Triclinic Ag2CdGeTeS3 from first principles

This crystal was modelled from Ag2CdGeTe4 (I-4; itself a constructed crystal) by replacing 75% of the Te by S in an ordered pattern.

How was it computed?
HSE06: hybrid DFT (VASP), gave the structure
r2SCAN: meta-GGA DFT (VASP), relaxed for itself
PET-OMat-S: machine-learned potential, relaxed for itself

Computing times, on virtual CPUs of a shared Intel Xeon server
Method | k-points | One run
HSE06 (VASP) | 3×3×3 | 7.3 min on 16 CPUs
r2SCAN (VASP) | 5×5×5 | 3.5 min on 6 CPUs
r2SCAN+D3(BJ) (VASP) | 5×5×5 | 13 min on 1 CPU
mTASK (VASP) | 5×5×5 | 10 min on 2 CPUs
revPBE0 (VASP) | 3×3×3 | 5.5 min on 16 CPUs
PET-OMat-S | n/a | under 1 s on 1 CPU
One run is the wall time to compute the 8-atom cell from scratch, at fixed geometry with those k-points, plus any analysis of its bands, orbitals and charges, which differs between methods. Semilocal runs correct the energies, forces and stresses of HSE06 (VASP) for a coarse k-mesh, and a single run's time leaves them out.

Spin-orbit coupling is left out of the properties listed below, though the crystal holds Te. The formation energy's elemental references include the S8 molecule. The HSE06 k-mesh is coarse, which can put its gap about 0.05 eV off.

Where are the atoms?
The crystal is triclinic (P1). Its primitive cell in POSCAR format:
Ag2CdGeTeS3
1.0
-3.0989 3.0238 5.719
2.9619 -2.9356 5.6046
3.078 2.9149 -5.6741
Ge Ag Cd S Te
1 2 1 3 1
Direct
0.7718 0.2446 0.5043
0.957 0.9609 0.9463
0.2503 0.7812 0.515
0.5094 0.5146 0.0335
0.6557 0.1522 0.0696
0.872 0.9107 0.502
0.0951 0.5828 0.9457
0.3888 0.353 0.4838

What is known of its stability?
At 0 K, PET-OMat-S finds no imaginary vibration in a supercell of 64 atoms. Its HSE06 energy of mixing from Ag2CdGeTe4 and Ag2CdGeS4 in the I-4 structure is +21 meV/atom.

What does the calculation predict?
Band gap (eV): HSE06 gives 1.67, r2SCAN gives 1.02
Formation energy (eV/atom): HSE06 gives −0.375, r2SCAN gives −0.369, PET-OMat-S gives −0.295
Volume per atom (Å³): HSE06 gives 25.38, r2SCAN gives 25.03, PET-OMat-S gives 25.80
Bulk modulus (GPa): PET-OMat-S gives 44

In HSE06 the gap is direct; the valence edge is mainly S p and Ag d. revPBE0 typically makes a semiconductor's gap 0.6 eV too wide. The hybrid revPBE0 in the program VASP disagrees on the band gap, giving 2.38 eV. PBEsol in the program VASP disagrees on the band gap, giving 0.53 eV.